Relaxed structures from a DFT study of an O vacancy holding one H in amorphous Ga-Zn oxide (Ga:Zn = 1:5)

They can include metastable forms and reference structures, such as a clean host or a free molecule. Learned potentials proposed many of the starting structures, and made any amorphous part.

A periodic cell (Ga12HO77Zn60, charge +1), relaxed in r2SCAN:
150
Lattice="12.244 0 0 0 12.244 0 0 0 12.244" pbc="T T T"
O 2.625 9.763 0.021
Ga 0.983 3.568 0.229
O 10.257 9.963 0.24
O 4.981 12.115 0.193
Ga 3.781 8.336 0.313
Zn 7.66 2.404 0.389
Zn 5.725 10.316 0.382
O 0.056 0.339 0.701
O 0.892 5.35 0.654
Ga 8.746 9.027 0.681
O 9.5 2.412 0.977
Zn 5.822 4.386 1.14
Zn 2.747 5.826 1.153
Zn 11.472 6.263 1.266
O 9.685 5.591 1.466
Zn 11.19 11.23 1.517
O 5.144 8.873 1.601
O 3.131 1.38 1.773
O 0.545 2.793 1.808
O 4.058 4.662 1.812
O 0.23 9.786 1.833
Zn 5.185 0.784 1.943
Ga 1.233 1.072 1.903
O 2.65 7.689 1.885
Zn 2.143 9.839 1.911
O 6.301 2.487 1.954
O 9.404 11.954 2.023
Ga 9.486 1.51 2.545
O 6.467 5.979 2.457
O 8.205 9.038 2.505
Zn 6.549 7.901 2.64
Zn 3.463 3.033 2.823
Zn 8.392 5.615 2.837
Zn 7.902 11.061 2.949
O 5.978 11.504 2.876
O 12.088 6.901 3.03
Zn 11.805 8.83 3.331
Zn 4.887 9.898 3.28
O 1.019 0.308 3.54
Zn 4.894 5.407 3.487
Zn 1.83 7.159 3.532
O 3.081 10.479 3.47
Zn 0.097 3.472 3.585
O 10.804 2.088 3.688
O 8.144 1.596 3.821
Ga 6.742 2.859 3.893
O 1.995 3.691 3.972
O 4.993 3.535 4.145
H 10.545 9.548 4.068
O 7.936 4.285 4.304
Zn 9.111 8.697 4.307
Zn 2.691 0.074 4.384
Zn 10.794 6.34 4.357
O 8.885 6.787 4.396
O 3.404 6.256 4.543
O 5.948 8.638 4.451
O 4.351 0.948 4.625
Zn 11.882 0.844 4.731
Zn 9.622 3.337 4.785
O 11.184 4.508 4.789
O 1.001 8.541 4.771
Zn 5.933 12.046 4.832
O 7.806 11.316 4.922
Zn 2.412 9.805 5.157
Ga 2.628 4.737 5.29
Zn 8.901 0.596 5.456
Zn 7.654 5.733 5.647
Zn 4.769 7.513 5.56
Ga 4.646 2.226 5.939
O 6.502 2.293 5.903
Zn 6.965 9.72 5.863
O 10.677 12.13 5.92
O 0.373 1.876 6.246
O 2.1 11.461 6.193
O 11.25 6.948 6.283
O 3.544 8.774 6.306
O 8.8 9.101 6.291
O 9.331 2.367 6.448
Ga 0.203 8.335 6.407
O 3.621 3.68 6.514
O 5.858 6.18 6.527
O 5.556 10.931 6.494
Zn 11.627 4.936 6.643
O 1.36 4.997 6.648
Zn 9.977 10.617 6.883
Zn 0.379 11.916 7.021
Zn 1.686 2.914 7.075
Zn 9.63 7.551 7.228
O 11.84 9.913 7.153
Zn 3.729 11.313 7.237
Ga 7.688 2.47 7.329
Zn 11.04 2.017 7.449
O 8.472 6.044 7.42
O 4.413 1.02 7.48
Zn 4.632 5.09 7.598
Zn 6.145 12.207 7.84
O 7.831 0.779 8.008
O 1.162 7.962 8.004
Ga 2.99 8.502 8.006
O 10.922 3.952 8.143
Zn 1.715 6.039 8.229
Zn 6.829 6.787 8.241
O 3.571 6.805 8.429
O 11.947 0.606 8.63
O 7.464 3.641 8.686
Zn 9.087 4.703 8.736
O 9.583 10.974 8.828
O 2.072 2.607 8.874
O 3.404 10.054 8.906
O 6.903 8.655 8.972
Zn 11.922 9.05 8.986
O 10.175 8.163 9.055
Zn 8.576 9.448 9.09
Zn 3.709 1.556 9.186
O 4.389 4.439 9.374
Zn 8.71 0.436 9.637
Zn 5.292 9.733 9.585
O 5.916 11.517 9.621
Zn 0.898 1.454 9.938
O 1.086 5.3 9.866
Zn 11.238 11.497 9.897
Zn 11.592 4.325 9.95
O 6.319 6.137 10.003
Zn 2.656 4.011 10.082
Zn 6.14 3.888 10.156
Zn 4.401 6.312 10.195
O 0.349 10.167 10.394
O 2.503 0.437 10.52
O 9.875 5.226 10.472
O 5.007 2.051 10.593
Zn 2.305 10.769 10.636
Zn 10.168 7.164 10.709
Zn 6.84 7.759 10.928
O 10.128 0.37 10.978
Ga 5.907 0.492 10.961
O 12.135 2.832 11.115
Zn 1.192 6.593 11.304
O 5.17 8.74 11.256
O 7.626 0.927 11.374
O 3.167 6.779 11.613
O 2.654 3.27 11.843
O 11.777 7.429 11.809
O 8.51 7.516 11.857
Zn 3.433 1.463 11.976
O 7.079 4.17 11.954
Zn 8.721 5.247 12.089
Zn 12.114 9.318 12.133
Zn 10.967 1.652 12.18
O 7.586 10.287 12.223
Zn 8.862 11.748 12.218

A periodic cell (Ga12HO77Zn60, charge +1), relaxed in HSE06:
150
Lattice="12.244 0 0 0 12.244 0 0 0 12.244" pbc="T T T"
O 2.643 9.767 0.02
Ga 0.977 3.569 0.227
O 4.988 12.12 0.201
Ga 3.782 8.336 0.311
O 10.252 9.966 0.259
Zn 7.655 2.405 0.383
Zn 5.72 10.312 0.374
O 0.893 5.348 0.647
O 0.053 0.354 0.716
Ga 8.74 9.037 0.684
O 9.492 2.402 0.977
Zn 2.755 5.824 1.132
Zn 5.835 4.383 1.155
Zn 11.471 6.262 1.265
O 9.683 5.582 1.464
Zn 11.193 11.239 1.519
O 5.137 8.876 1.601
O 3.126 1.385 1.771
O 0.549 2.805 1.808
O 4.059 4.662 1.806
O 0.233 9.793 1.827
Zn 5.184 0.783 1.947
Ga 1.23 1.088 1.908
O 2.657 7.68 1.882
Zn 2.145 9.839 1.901
O 6.307 2.489 1.959
O 9.401 11.961 2.031
Ga 9.482 1.513 2.545
O 6.468 5.984 2.461
O 8.206 9.035 2.505
Zn 6.539 7.908 2.643
Zn 3.46 3.04 2.823
Zn 8.392 5.621 2.841
O 5.975 11.51 2.892
O 12.086 6.897 3.03
Zn 7.899 11.059 2.951
Zn 11.821 8.828 3.319
Zn 4.884 9.905 3.274
O 1.022 0.326 3.539
Zn 4.888 5.399 3.479
Zn 1.833 7.158 3.528
O 3.075 10.474 3.47
Zn 0.096 3.481 3.583
O 10.798 2.089 3.683
O 8.146 1.607 3.822
Ga 6.743 2.866 3.896
O 1.995 3.696 3.977
O 5 3.537 4.141
H 10.558 9.528 4.091
O 7.935 4.285 4.31
Zn 9.102 8.694 4.312
Zn 2.689 0.065 4.385
Zn 10.802 6.334 4.364
O 8.894 6.784 4.396
O 3.406 6.25 4.548
O 5.945 8.641 4.452
O 4.345 0.954 4.631
Zn 11.882 0.858 4.728
Zn 9.617 3.33 4.787
O 11.178 4.503 4.791
O 1.004 8.532 4.774
Zn 5.942 12.06 4.838
O 7.818 11.316 4.92
Zn 2.407 9.801 5.154
Ga 2.637 4.731 5.29
Zn 8.914 0.597 5.445
Zn 7.656 5.739 5.649
Zn 4.766 7.517 5.562
Ga 4.647 2.215 5.947
O 6.498 2.284 5.907
Zn 6.964 9.731 5.857
O 10.686 12.119 5.91
O 2.099 11.453 6.192
O 0.379 1.866 6.256
O 11.26 6.945 6.286
O 3.55 8.786 6.307
O 8.795 9.098 6.298
Ga 0.202 8.334 6.402
O 9.328 2.357 6.451
O 3.631 3.676 6.506
O 5.858 6.186 6.531
O 5.565 10.944 6.493
Zn 11.639 4.93 6.636
O 1.372 4.986 6.649
Zn 9.982 10.612 6.881
Zn 0.375 11.922 7.019
Zn 1.691 2.916 7.079
Zn 9.639 7.548 7.224
O 11.839 9.903 7.151
Zn 3.733 11.303 7.226
Ga 7.687 2.46 7.327
Zn 11.043 2.016 7.45
O 8.474 6.05 7.42
O 4.405 1.015 7.482
Zn 4.633 5.085 7.595
Zn 6.137 12.211 7.854
O 7.819 0.785 8.021
O 1.168 7.966 7.99
Ga 2.99 8.504 7.998
O 10.925 3.95 8.137
Zn 1.718 6.047 8.224
Zn 6.832 6.795 8.238
O 3.568 6.812 8.419
O 11.95 0.605 8.637
O 7.467 3.64 8.672
Zn 9.091 4.7 8.725
O 9.575 10.975 8.823
O 2.077 2.603 8.875
O 3.407 10.042 8.903
O 6.908 8.658 8.977
Zn 11.928 9.045 8.978
O 10.181 8.16 9.056
Zn 8.592 9.434 9.09
Zn 3.702 1.54 9.192
O 4.386 4.45 9.377
Zn 8.695 0.426 9.647
Zn 5.296 9.733 9.591
O 5.899 11.522 9.631
Zn 0.901 1.46 9.938
Zn 11.593 4.326 9.944
O 1.087 5.302 9.855
Zn 11.224 11.5 9.89
O 6.317 6.139 9.996
Zn 6.146 3.905 10.145
Zn 2.656 4.005 10.082
Zn 4.398 6.322 10.18
O 0.336 10.163 10.392
O 2.495 0.432 10.525
O 9.875 5.226 10.465
O 4.996 2.044 10.594
Zn 2.293 10.764 10.635
Zn 10.161 7.162 10.715
Zn 6.842 7.752 10.922
O 10.12 0.365 10.985
Ga 5.899 0.494 10.967
O 12.13 2.839 11.118
Zn 1.19 6.581 11.302
O 5.175 8.736 11.26
O 7.615 0.925 11.373
O 3.17 6.786 11.609
O 2.64 3.268 11.841
O 11.777 7.427 11.806
O 8.513 7.536 11.855
Zn 3.428 1.464 11.975
O 7.079 4.17 11.952
Zn 8.738 5.221 12.086
Zn 12.091 9.314 12.133
Zn 10.963 1.653 12.175
O 7.584 10.298 12.238
Zn 8.858 11.757 12.234

A periodic cell (Ga12HO77Zn60, charge -1), relaxed in r2SCAN:
150
Lattice="12.244 0 0 0 12.244 0 0 0 12.244" pbc="T T T"
O 2.616 9.745 0.028
O 7.593 10.349 0.024
Zn 10.976 1.777 0.065
Ga 1.027 3.615 0.247
O 4.974 12.113 0.237
Ga 3.798 8.339 0.31
O 10.286 10.032 0.277
Zn 7.657 2.408 0.405
Zn 5.74 10.312 0.399
O 0.913 5.401 0.607
Ga 8.77 9.061 0.619
O 0.06 0.44 0.799
O 9.452 2.462 1.067
Zn 2.761 5.827 1.144
Zn 5.832 4.374 1.19
Zn 11.506 6.351 1.439
O 9.717 5.54 1.48
O 5.141 8.862 1.614
Zn 11.209 11.299 1.572
O 3.154 1.401 1.805
O 0.621 2.906 1.865
O 4.061 4.673 1.863
O 2.645 7.688 1.907
Zn 2.16 9.795 1.941
O 0.256 9.865 1.902
Zn 5.191 0.771 1.988
Ga 1.241 1.164 1.997
O 6.311 2.475 1.993
O 9.394 11.962 2.047
O 8.167 9.008 2.418
O 6.502 5.941 2.501
H 10.821 7.809 2.529
Ga 9.453 1.5 2.606
Zn 6.546 7.865 2.636
Zn 3.475 3.033 2.881
Zn 8.45 5.542 2.866
O 5.995 11.48 2.906
Zn 7.929 11.019 2.965
O 0.199 5.973 3.229
Zn 4.894 9.878 3.307
Zn 11.678 9.063 3.438
Zn 0.162 3.897 3.51
Zn 4.934 5.381 3.542
Zn 1.823 7.005 3.52
O 3.094 10.471 3.494
O 1.056 0.352 3.6
O 10.805 2.149 3.636
Zn 9.423 8.532 3.841
O 8.131 1.543 3.914
Ga 6.758 2.825 3.946
O 2.041 3.551 4.115
O 5.018 3.507 4.188
O 7.956 4.245 4.338
Zn 2.707 0.057 4.446
Zn 10.893 6.258 4.4
O 8.953 6.744 4.408
O 5.957 8.609 4.45
O 3.446 6.206 4.588
O 4.388 0.915 4.668
Zn 11.909 1.03 4.724
O 0.951 8.444 4.673
Zn 9.627 3.24 4.845
O 7.843 11.254 4.942
Zn 5.967 11.992 4.862
O 11.124 4.411 4.973
Zn 2.327 9.763 5.123
Ga 2.662 4.697 5.345
Zn 8.94 0.488 5.593
Zn 7.694 5.715 5.65
Zn 4.769 7.506 5.568
Zn 10.267 10.123 5.589
O 10.753 12.008 5.732
Zn 7.045 9.636 5.844
Ga 4.662 2.195 5.989
O 6.511 2.309 5.984
O 2.054 11.398 6.202
O 11.305 6.861 6.313
O 3.491 8.742 6.267
O 0.361 1.81 6.367
Ga 0.24 8.255 6.38
O 9.363 2.258 6.529
O 5.876 6.172 6.52
O 5.564 10.87 6.495
O 3.661 3.656 6.583
O 8.752 9.142 6.636
Zn 11.646 4.879 6.746
O 1.391 4.96 6.703
O 11.783 9.841 7.012
Zn 0.225 11.847 6.977
Zn 1.7 2.882 7.107
Zn 9.674 7.488 7.189
Zn 3.713 11.278 7.204
Ga 7.71 2.407 7.397
O 8.48 5.997 7.431
O 4.39 0.973 7.499
Zn 11.055 2.007 7.588
Zn 4.667 5.094 7.622
Zn 6.139 12.136 7.853
O 7.825 0.698 8.036
O 1.172 7.968 7.993
Ga 2.987 8.5 7.99
O 10.919 3.916 8.243
Zn 6.848 6.831 8.21
Zn 1.731 6.055 8.252
O 3.596 6.815 8.431
Zn 8.614 9.512 8.63
O 11.915 0.539 8.679
O 7.503 3.574 8.763
Zn 9.081 4.704 8.792
O 2.072 2.577 8.918
O 6.872 8.68 8.917
Zn 11.828 9.163 8.917
O 3.392 10.04 8.899
O 10.228 8.099 9.004
Zn 3.691 1.478 9.222
O 4.411 4.463 9.406
O 9.45 10.91 9.438
Zn 5.295 9.722 9.564
O 5.753 11.554 9.64
Zn 8.69 0.415 9.715
O 1.107 5.31 9.882
Zn 0.863 1.427 9.966
Zn 11.6 4.357 10.027
O 6.364 6.157 9.986
Zn 11.18 11.51 10.043
Zn 2.675 4.001 10.089
Zn 6.145 3.884 10.189
Zn 4.45 6.342 10.203
O 0.347 10.161 10.393
O 9.884 5.256 10.503
O 2.483 0.424 10.569
O 4.983 2.052 10.619
Zn 2.288 10.745 10.627
Zn 10.203 7.218 10.698
Zn 6.915 7.833 10.831
Ga 5.884 0.493 10.997
O 10.175 0.556 11.076
O 12.171 2.86 11.161
Zn 1.181 6.633 11.305
O 5.2 8.754 11.263
O 7.598 0.942 11.389
O 3.193 6.79 11.61
O 8.534 7.534 11.838
O 2.697 3.296 11.866
O 11.78 7.464 11.866
Zn 3.421 1.466 12.015
O 7.073 4.187 11.982
Zn 8.733 5.279 12.113
Zn 12.117 9.344 12.177
Zn 8.927 11.754 12.177

A periodic cell (Ga12HO77Zn60, charge -1), relaxed in HSE06:
150
Lattice="12.244 0 0 0 12.244 0 0 0 12.244" pbc="T T T"
O 2.631 9.748 0.029
O 7.589 10.349 0.029
Zn 10.968 1.775 0.07
Ga 1.016 3.607 0.247
O 4.979 12.111 0.244
Ga 3.796 8.338 0.308
O 10.278 10.03 0.289
Zn 7.654 2.411 0.395
Zn 5.736 10.305 0.392
O 0.918 5.39 0.6
Ga 8.763 9.064 0.615
O 0.058 0.452 0.815
O 9.439 2.45 1.076
Zn 2.767 5.826 1.126
Zn 5.845 4.37 1.199
Zn 11.506 6.333 1.425
O 9.713 5.541 1.481
O 5.135 8.861 1.611
Zn 11.208 11.305 1.567
O 3.145 1.404 1.805
O 4.064 4.675 1.849
O 0.604 2.911 1.867
O 2.655 7.682 1.903
Zn 2.154 9.789 1.933
O 0.25 9.863 1.899
Zn 5.199 0.768 1.987
Ga 1.236 1.179 2.007
O 6.309 2.478 1.991
O 9.384 11.96 2.046
O 8.163 9.002 2.408
O 6.503 5.945 2.503
Ga 9.423 1.49 2.611
H 10.796 7.812 2.579
Zn 6.535 7.87 2.636
Zn 3.487 3.037 2.872
Zn 8.447 5.545 2.872
O 5.992 11.479 2.919
Zn 7.926 11.01 2.965
O 0.205 5.996 3.213
Zn 4.889 9.88 3.298
Zn 0.192 3.935 3.5
Zn 4.925 5.377 3.526
Zn 1.831 7.018 3.521
Zn 11.694 9.094 3.46
O 3.087 10.464 3.492
O 1.061 0.371 3.606
O 10.764 2.118 3.653
Zn 9.425 8.513 3.814
O 8.091 1.525 3.907
Ga 6.754 2.831 3.95
O 2.056 3.569 4.104
O 5.024 3.514 4.179
O 7.96 4.236 4.343
Zn 2.71 0.048 4.444
Zn 10.901 6.263 4.394
O 8.954 6.736 4.412
O 5.952 8.61 4.45
O 3.451 6.204 4.593
O 4.389 0.92 4.676
Zn 11.91 1.037 4.728
O 0.96 8.448 4.685
Zn 9.636 3.246 4.845
O 7.866 11.247 4.939
Zn 5.987 12.008 4.861
O 11.138 4.412 4.95
Zn 2.338 9.761 5.127
Ga 2.682 4.692 5.343
Zn 8.954 0.499 5.574
Zn 4.772 7.507 5.572
Zn 10.252 10.134 5.612
Zn 7.696 5.715 5.654
O 10.761 12.013 5.747
Zn 7.05 9.646 5.836
Ga 4.664 2.177 6.006
O 6.504 2.314 5.994
O 2.062 11.395 6.203
O 11.312 6.86 6.307
O 3.506 8.753 6.275
O 0.368 1.816 6.37
Ga 0.233 8.26 6.378
O 9.356 2.263 6.527
O 5.878 6.173 6.528
O 5.582 10.889 6.491
O 3.671 3.649 6.575
O 8.748 9.136 6.643
Zn 11.663 4.872 6.723
O 1.409 4.952 6.698
O 11.788 9.838 7.021
Zn 0.227 11.847 6.981
Zn 1.706 2.886 7.115
Zn 9.683 7.486 7.187
Zn 3.724 11.266 7.199
Ga 7.71 2.406 7.396
O 8.485 6.002 7.431
O 4.384 0.967 7.507
Zn 11.058 2.004 7.577
Zn 4.668 5.086 7.623
Zn 6.136 12.145 7.868
O 7.818 0.712 8.047
O 1.178 7.967 7.978
Ga 2.986 8.498 7.985
O 10.931 3.918 8.227
Zn 1.732 6.058 8.245
Zn 6.856 6.836 8.209
O 3.592 6.817 8.421
Zn 8.625 9.503 8.631
O 11.916 0.542 8.683
O 7.511 3.579 8.753
Zn 9.094 4.701 8.78
O 2.078 2.574 8.921
O 6.875 8.68 8.923
Zn 11.834 9.154 8.915
O 3.396 10.027 8.896
O 10.235 8.093 9.003
Zn 3.686 1.466 9.232
O 4.41 4.47 9.412
O 9.438 10.909 9.447
Zn 5.3 9.723 9.571
O 5.743 11.557 9.648
Zn 8.673 0.406 9.726
O 1.111 5.309 9.872
Zn 0.866 1.432 9.965
Zn 11.604 4.352 10.015
O 6.357 6.159 9.979
Zn 11.163 11.517 10.038
Zn 2.678 3.992 10.097
Zn 6.159 3.913 10.179
Zn 4.444 6.354 10.188
O 0.332 10.158 10.395
O 9.889 5.254 10.496
O 2.472 0.416 10.572
O 4.969 2.045 10.626
Zn 2.272 10.74 10.63
Zn 10.199 7.213 10.699
Zn 6.913 7.828 10.825
Ga 5.874 0.496 11.002
O 10.165 0.553 11.087
O 12.161 2.863 11.165
Zn 1.18 6.618 11.303
O 5.2 8.747 11.265
O 7.585 0.939 11.39
O 3.194 6.796 11.607
O 8.535 7.545 11.833
O 2.678 3.284 11.869
O 11.782 7.456 11.865
Zn 3.413 1.46 12.016
O 7.077 4.19 11.979
Zn 8.746 5.27 12.108
Zn 12.094 9.336 12.175
Zn 8.919 11.756 12.189

A periodic cell (Ga12HO77Zn60, charge +1), relaxed in r2SCAN:
150
Lattice="12.244 0 0 0 12.244 0 0 0 12.244" pbc="T T T"
Zn 8.883 11.742 0.005
O 2.626 9.736 0.056
Ga 1.004 3.556 0.234
O 10.269 9.971 0.224
O 4.988 12.101 0.2
Ga 3.801 8.32 0.335
Zn 7.669 2.407 0.409
Zn 5.754 10.302 0.411
O 0.91 5.333 0.655
Ga 8.762 9.022 0.679
O 0.047 0.316 0.757
O 9.509 2.412 1.002
Zn 5.829 4.389 1.158
Zn 2.752 5.824 1.182
Zn 11.493 6.263 1.301
O 9.7 5.585 1.49
O 5.18 8.839 1.605
Zn 11.2 11.175 1.582
O 3.136 1.37 1.791
O 0.546 2.791 1.815
O 4.053 4.644 1.835
Ga 1.241 1.067 1.93
O 2.692 7.676 1.92
O 0.218 9.718 1.885
Zn 5.205 0.773 1.952
O 6.298 2.487 1.961
Zn 2.123 9.777 1.954
O 9.419 11.946 2.052
O 6.479 5.948 2.477
O 8.212 9.026 2.486
Ga 9.504 1.504 2.566
Zn 6.6 7.874 2.673
Zn 3.469 3.018 2.852
Zn 8.422 5.623 2.88
Zn 7.907 11.002 2.941
O 5.978 11.467 2.853
O 12.154 6.818 3.057
Zn 4.889 9.851 3.268
Zn 11.646 8.824 3.396
Zn 0.073 3.585 3.532
Zn 4.896 5.405 3.503
Zn 1.809 7.153 3.548
O 3.097 10.465 3.482
O 1.046 0.305 3.573
O 10.813 2.12 3.709
O 8.136 1.602 3.806
Ga 6.749 2.873 3.894
O 1.978 3.632 4.017
O 5.002 3.527 4.172
O 7.956 4.272 4.342
Zn 9.375 8.712 4.25
Zn 2.736 0.049 4.375
Zn 10.791 6.42 4.387
O 8.843 6.807 4.436
O 5.944 8.612 4.459
O 4.387 0.937 4.633
O 3.404 6.235 4.569
Zn 11.958 0.967 4.743
Zn 9.637 3.344 4.828
O 11.171 4.548 4.806
O 0.999 8.552 4.783
H 10.543 11.163 4.795
Zn 5.902 11.969 4.819
O 7.778 11.295 4.904
Zn 2.428 9.776 5.162
Ga 2.635 4.712 5.299
Zn 8.757 0.612 5.436
O 10.566 11.865 5.476
Zn 4.769 7.501 5.575
Zn 7.648 5.759 5.66
Zn 7.021 9.66 5.83
O 6.547 2.298 5.933
Ga 4.686 2.202 5.964
O 2.185 11.445 6.213
O 11.266 6.956 6.349
O 3.57 8.778 6.336
O 8.855 9.126 6.3
O 0.373 1.707 6.378
Ga 0.177 8.39 6.403
O 9.4 2.238 6.454
O 3.623 3.642 6.525
O 5.61 10.884 6.509
O 5.854 6.169 6.554
O 1.356 4.932 6.669
Zn 11.617 4.976 6.662
Zn 9.999 10.595 6.997
Zn 1.693 2.901 7.077
Zn 9.614 7.561 7.232
O 11.887 10.002 7.187
Zn 3.807 11.239 7.249
Zn 0.612 11.946 7.185
Ga 7.736 2.444 7.355
O 4.454 0.992 7.492
O 8.475 6.041 7.451
Zn 11.073 2.054 7.589
Zn 4.624 5.074 7.605
Zn 6.182 12.174 7.846
O 7.87 0.746 8.018
O 1.154 7.973 7.996
Ga 2.991 8.484 8.024
O 10.926 3.953 8.16
Zn 1.686 6.04 8.223
Zn 6.823 6.787 8.257
O 3.548 6.777 8.441
O 11.941 0.562 8.683
O 7.513 3.596 8.723
Zn 9.08 4.73 8.78
O 2.066 2.553 8.876
O 3.418 10.028 8.933
O 9.594 10.979 8.877
O 6.918 8.641 9.002
Zn 11.95 9.037 9.009
O 10.194 8.174 9.069
Zn 8.586 9.439 9.145
Zn 3.722 1.52 9.19
O 4.393 4.413 9.377
Zn 5.31 9.719 9.611
O 5.939 11.502 9.631
Zn 8.712 0.446 9.68
O 1.092 5.28 9.867
Zn 0.91 1.435 9.999
Zn 11.594 4.329 9.987
O 6.314 6.115 10.011
Zn 11.242 11.461 9.989
Zn 2.656 3.979 10.068
Zn 6.147 3.872 10.168
Zn 4.395 6.287 10.205
O 0.367 10.146 10.427
O 2.513 0.406 10.535
O 9.889 5.225 10.497
O 5.018 2.03 10.594
Zn 10.186 7.167 10.724
Zn 2.328 10.738 10.673
Zn 6.841 7.732 10.949
O 10.139 0.385 11.006
Ga 5.921 0.475 10.973
O 12.139 2.815 11.131
Zn 1.209 6.574 11.313
O 5.177 8.72 11.268
O 7.635 0.923 11.397
O 3.177 6.762 11.631
O 2.659 3.23 11.828
O 11.793 7.411 11.822
O 8.524 7.504 11.857
Zn 3.453 1.435 11.992
O 7.086 4.169 11.966
Zn 8.727 5.253 12.121
Zn 10.983 1.644 12.229
Zn 12.133 9.292 12.178
O 7.605 10.28 12.191

A periodic cell (Ga12HO77Zn60, charge +1), relaxed in HSE06:
150
Lattice="12.244 0 0 0 12.244 0 0 0 12.244" pbc="T T T"
Zn 8.878 11.749 0.016
O 2.645 9.742 0.055
Ga 0.998 3.558 0.233
O 10.26 9.974 0.237
O 4.996 12.105 0.206
Ga 3.801 8.321 0.331
Zn 7.668 2.408 0.404
Zn 5.75 10.298 0.403
O 0.911 5.331 0.654
Ga 8.754 9.03 0.679
O 0.045 0.333 0.769
O 9.503 2.403 1.005
Zn 5.844 4.384 1.176
Zn 2.762 5.824 1.163
Zn 11.492 6.266 1.303
O 9.697 5.581 1.491
O 5.174 8.839 1.6
Zn 11.199 11.186 1.576
O 3.131 1.375 1.787
O 0.551 2.801 1.815
O 4.056 4.642 1.828
Ga 1.239 1.081 1.935
O 2.698 7.67 1.916
O 0.22 9.729 1.877
Zn 2.124 9.775 1.944
Zn 5.205 0.77 1.954
O 6.306 2.486 1.969
O 9.413 11.953 2.055
O 6.479 5.95 2.483
O 8.206 9.021 2.479
Ga 9.502 1.505 2.567
Zn 6.588 7.879 2.675
Zn 3.465 3.024 2.849
Zn 8.421 5.629 2.887
Zn 7.905 10.995 2.942
O 5.976 11.469 2.865
O 12.147 6.826 3.058
Zn 4.886 9.854 3.258
Zn 11.661 8.84 3.398
Zn 0.075 3.581 3.536
Zn 4.888 5.396 3.495
Zn 1.806 7.157 3.541
O 3.093 10.457 3.482
O 1.053 0.325 3.573
O 10.811 2.113 3.707
O 8.141 1.614 3.809
Ga 6.751 2.878 3.898
O 1.979 3.634 4.022
O 5.008 3.525 4.168
O 7.955 4.271 4.349
Zn 9.371 8.715 4.262
Zn 2.737 0.037 4.376
Zn 10.798 6.408 4.394
O 8.854 6.804 4.44
O 5.935 8.613 4.46
O 4.384 0.94 4.638
O 3.404 6.226 4.573
Zn 11.953 0.958 4.741
Zn 9.634 3.334 4.827
O 11.169 4.537 4.81
O 1.01 8.546 4.791
H 10.545 11.153 4.804
Zn 5.909 11.978 4.821
O 7.785 11.293 4.901
Zn 2.43 9.773 5.163
Ga 2.642 4.706 5.3
Zn 8.765 0.612 5.424
O 10.567 11.856 5.477
Zn 4.764 7.5 5.578
Zn 7.653 5.762 5.665
Zn 7.016 9.667 5.826
O 6.544 2.294 5.936
Ga 4.688 2.193 5.966
O 2.188 11.439 6.214
O 3.576 8.787 6.342
O 8.839 9.121 6.327
O 0.376 1.698 6.378
O 11.277 6.952 6.353
Ga 0.174 8.389 6.397
O 9.396 2.232 6.458
O 3.632 3.637 6.516
O 5.617 10.897 6.508
O 5.854 6.174 6.559
O 1.368 4.922 6.671
Zn 11.631 4.969 6.656
Zn 10 10.582 6.994
Zn 1.699 2.896 7.077
Zn 9.623 7.552 7.23
O 11.889 9.995 7.183
Zn 3.812 11.23 7.243
Zn 0.612 11.945 7.185
Ga 7.735 2.437 7.353
O 4.449 0.99 7.492
O 8.476 6.043 7.454
Zn 11.077 2.051 7.584
Zn 4.623 5.068 7.603
Zn 6.175 12.182 7.856
O 7.863 0.75 8.024
O 1.158 7.977 7.985
Ga 2.988 8.485 8.019
O 10.931 3.949 8.156
Zn 1.688 6.047 8.218
Zn 6.826 6.795 8.255
O 3.543 6.783 8.431
O 11.949 0.565 8.688
O 7.517 3.593 8.713
Zn 9.085 4.723 8.773
O 2.074 2.552 8.874
O 3.419 10.018 8.931
O 9.588 10.979 8.871
O 6.922 8.645 9.006
Zn 11.957 9.035 9.002
O 10.201 8.171 9.07
Zn 8.601 9.425 9.144
Zn 3.721 1.511 9.195
O 4.391 4.423 9.382
Zn 5.314 9.722 9.615
O 5.921 11.512 9.638
Zn 8.697 0.436 9.687
O 1.092 5.284 9.859
Zn 0.917 1.444 9.998
Zn 11.596 4.329 9.98
O 6.31 6.119 10.006
Zn 11.229 11.468 9.978
Zn 2.655 3.975 10.068
Zn 6.152 3.886 10.161
Zn 4.392 6.298 10.191
O 0.354 10.146 10.426
O 2.509 0.405 10.539
O 9.891 5.226 10.491
O 5.011 2.028 10.597
Zn 10.182 7.166 10.728
Zn 2.316 10.736 10.673
Zn 6.841 7.73 10.942
O 10.131 0.382 11.01
Ga 5.914 0.48 10.978
O 12.136 2.821 11.133
Zn 1.206 6.563 11.315
O 5.179 8.719 11.271
O 7.626 0.922 11.396
O 3.179 6.77 11.626
O 2.645 3.229 11.826
O 11.794 7.41 11.819
O 8.525 7.52 11.854
Zn 3.448 1.438 11.99
O 7.088 4.169 11.967
Zn 8.739 5.242 12.118
Zn 10.978 1.645 12.222
Zn 12.109 9.29 12.177
O 7.602 10.288 12.2
